Relaxed crystal structures

LaTeCl (Pnma), relaxed in HSE06+D3:
{"group": "Pnma", "cell": {"a": 7.843, "b": 4.453, "c": 9.267}, "sites": [["La", "4c", 0.2373, 0.25, 0.1319], ["Te", "4c", 0.4618, 0.25, 0.8322], ["Cl", "4c", 0.3647, 0.25, 0.4399]]}

Cs2Te (Pnma), relaxed in HSE06+D3:
{"group": "Pnma", "cell": {"a": 8.113, "b": 5.993, "c": 11.314}, "sites": [["Te", "4c", 0.2699, 0.25, 0.1026], ["Cs", "4c", 0.4707, 0.25, 0.7945], ["Cs", "4c", 0.3037, 0.25, 0.4253]]}

Rb2Te (Pnma), relaxed in HSE06+D3:
{"group": "Pnma", "cell": {"a": 8.508, "b": 5.46, "c": 10.865}, "sites": [["Te", "4c", 0.2572, 0.25, 0.1156], ["Rb", "4c", 0.4651, 0.25, 0.816], ["Rb", "4c", 0.3399, 0.25, 0.4298]]}

RbAgTe (Pnma), relaxed in HSE06+D3:
{"group": "Pnma", "cell": {"a": 8.617, "b": 4.96, "c": 8}, "sites": [["Te", "4c", 0.1876, 0.25, 0.1033], ["Rb", "4c", 0.5087, 0.25, 0.8276], ["Ag", "4c", 0.3382, 0.25, 0.42]]}

KAuTe (P63/mmc), relaxed in HSE06+D3:
{"group": "P6_3/mmc", "cell": {"a": 4.653, "c": 9.154}, "sites": [["K", "2a", 0, 0, 0], ["Au", "2c", "1/3", "2/3", 0.25], ["Te", "2d", "1/3", "2/3", 0.75]]}

CsAgTe (Pnma), relaxed in HSE06+D3:
{"group": "Pnma", "cell": {"a": 8.956, "b": 5.15, "c": 7.917}, "sites": [["Te", "4c", 0.1764, 0.25, 0.1028], ["Cs", "4c", 0.5138, 0.25, 0.8374], ["Ag", "4c", 0.342, 0.25, 0.4158]]}

InTeCl (Pnma), relaxed in HSE06+D3:
{"group": "Pnma", "cell": {"a": 14.472, "b": 4.291, "c": 6.081}, "sites": [["In", "4c", 0.1861, 0.25, 0.6199], ["Te", "4c", 0.3549, 0.25, 0.3983], ["Cl", "4c", 0.0757, 0.25, 0.3306]]}

RbAgTe (P4/nmm), relaxed in HSE06+D3:
{"group": "P4/nmm", "origin": 2, "cell": {"a": 4.765, "c": 7.996}, "sites": [["Ag", "2a", 0.75, 0.25, 0], ["Te", "2c", 0.25, 0.25, 0.206], ["Rb", "2c", 0.25, 0.25, 0.6596]]}

RbAgTe (Pmma), relaxed in HSE06+D3:
{"group": "Pmma", "cell": {"a": 5.741, "b": 4.766, "c": 7.519}, "sites": [["Ag", "2a", 0, 0, 0], ["Te", "2e", 0.25, 0, 0.2943], ["Rb", "2f", 0.25, 0.5, 0.6765]]}
